Relaxed structures: Cmcm HfGe2(010) on Fm-3m HgF2(110)

3 cells of HfGe2(010) on 2 of HgF2(110), with [100] along [1-10]; the film is strained by +3.6% and −1.1% in the plane and −1.0% along its normal. The learned potential PET-MAD placed the film on the substrate, for up to three pairs of terminations. DFT then relaxed up to 6 Å on each side of the interface, with the rest of the substrate held and the rest of the film rigid, and the same atoms of each slab alone.

The interface (48 F, 24 Ge, 12 Hf and 24 Hg atoms), relaxed in r2SCAN+rVV10:
108
Lattice="3.9174 0 0 0 11.08 0 0 0 50.4" pbc="T T F"
F 0.389 1.44 6.84
F 3.524 4.096 6.848
F 0.389 6.98 6.84
F 3.524 9.636 6.848
Hg 1.958 2.766 6.96
Hg 1.958 8.306 6.96
Hg 3.913 5.534 8.895
Hg 3.913 11.074 8.895
F 2.149 1.333 8.968
F 1.766 4.19 8.974
F 2.149 6.873 8.968
F 1.766 9.73 8.974
F 0.07 1.396 10.925
Hg 1.96 2.77 10.929
F 3.846 4.145 10.927
F 0.07 6.936 10.925
Hg 1.96 8.31 10.929
F 3.846 9.685 10.927
Hg 0 0 12.878
F 1.959 1.385 12.878
F 1.959 4.155 12.878
Hg 0 5.54 12.878
F 1.959 6.925 12.878
F 1.959 9.695 12.878
F 0 1.385 14.837
Hg 1.959 2.77 14.837
F 0 4.155 14.837
F 0 6.925 14.837
Hg 1.959 8.31 14.837
F 0 9.695 14.837
Hg 0 0 16.796
F 1.959 1.385 16.796
F 1.959 4.155 16.796
Hg 0 5.54 16.796
F 1.959 6.925 16.796
F 1.959 9.695 16.796
F 0 1.385 18.754
Hg 1.959 2.77 18.754
F 0 4.155 18.754
F 0 6.925 18.754
Hg 1.959 8.31 18.754
F 0 9.695 18.754
Hg 0 0 20.713
F 1.959 1.385 20.713
F 1.959 4.155 20.713
Hg 0 5.54 20.713
F 1.959 6.925 20.713
F 1.959 9.695 20.713
F 0 1.385 22.672
Hg 1.959 2.77 22.672
F 0 4.155 22.672
F 0 6.925 22.672
Hg 1.959 8.31 22.672
F 0 9.695 22.672
Hg 0.007 0.005 24.612
F 1.965 1.363 24.636
Hg 3.9 5.546 24.605
F 1.966 9.727 24.63
F 1.942 4.183 24.705
F 1.941 6.911 24.717
Hg 1.946 2.716 26.532
Hg 1.943 8.395 26.536
F 0.009 1.375 26.731
F 0.009 9.752 26.731
F 3.885 4.106 26.753
F 3.88 7.023 26.767
Hg 2.181 0.019 28.25
Hg 0.155 5.559 28.523
F 0.212 1.88 29.463
F 0.211 9.239 29.462
F 2.165 3.538 29.569
F 2.164 7.58 29.569
Hf 0.259 0.02 30.621
Hf 0.23 3.595 30.687
Hf 0.23 7.525 30.688
Ge 2.183 5.56 31.504
Ge 2.195 1.749 31.701
Ge 2.196 9.37 31.701
Ge 2.128 3.741 33.276
Ge 2.128 7.379 33.276
Ge 2.129 0.019 33.535
Hf 0.177 1.859 34.03
Hf 0.177 9.26 34.03
Hf 0.17 5.559 34.066
Ge 0.171 0.02 36.2
Ge 2.133 1.866 36.181
Ge 0.171 3.713 36.2
Ge 2.133 5.559 36.181
Ge 0.171 7.406 36.2
Ge 2.133 9.253 36.181
Hf 2.132 0.02 38.332
Hf 2.132 3.713 38.332
Hf 2.132 7.407 38.332
Ge 0.173 1.867 38.993
Ge 0.173 5.561 38.993
Ge 0.173 9.254 38.993
Ge 0.168 0.019 40.92
Ge 0.168 3.713 40.92
Ge 0.168 7.406 40.92
Hf 2.127 1.866 41.206
Hf 2.127 5.559 41.206
Hf 2.127 9.253 41.206
Ge 2.122 0.024 43.457
Ge 0.161 1.866 43.543
Ge 2.122 3.717 43.457
Ge 0.161 5.559 43.543
Ge 2.122 7.411 43.457
Ge 0.161 9.253 43.543

The strained slab of Cmcm HfGe2(010) alone (24 Ge and 12 Hf atoms), relaxed in r2SCAN+rVV10:
36
Lattice="3.9174 0 0 0 11.08 0 0 0 25.6" pbc="T T F"
Ge 2.044 1.867 6.471
Ge 2.044 5.561 6.472
Ge 2.044 9.254 6.471
Hf 0.085 0.021 6.67
Hf 0.085 3.714 6.67
Hf 0.085 7.407 6.67
Ge 2.044 0.021 8.676
Ge 2.044 3.715 8.676
Ge 2.044 7.408 8.676
Hf 0.086 1.868 9.49
Hf 0.086 5.561 9.49
Hf 0.086 9.255 9.49
Ge 0.083 0.021 11.636
Ge 2.045 1.868 11.617
Ge 0.083 3.715 11.636
Ge 2.045 5.561 11.617
Ge 0.083 7.408 11.636
Ge 2.045 9.254 11.617
Hf 2.044 0.022 13.768
Hf 2.044 3.715 13.768
Hf 2.044 7.409 13.768
Ge 0.085 1.869 14.429
Ge 0.085 5.562 14.429
Ge 0.085 9.256 14.429
Ge 0.08 0.021 16.356
Ge 0.08 3.715 16.356
Ge 0.08 7.408 16.356
Hf 2.039 1.868 16.641
Hf 2.039 5.561 16.641
Hf 2.039 9.255 16.641
Ge 2.034 0.026 18.893
Ge 2.034 3.719 18.893
Ge 2.034 7.412 18.893
Ge 0.073 1.868 18.979
Ge 0.073 5.561 18.979
Ge 0.073 9.255 18.979
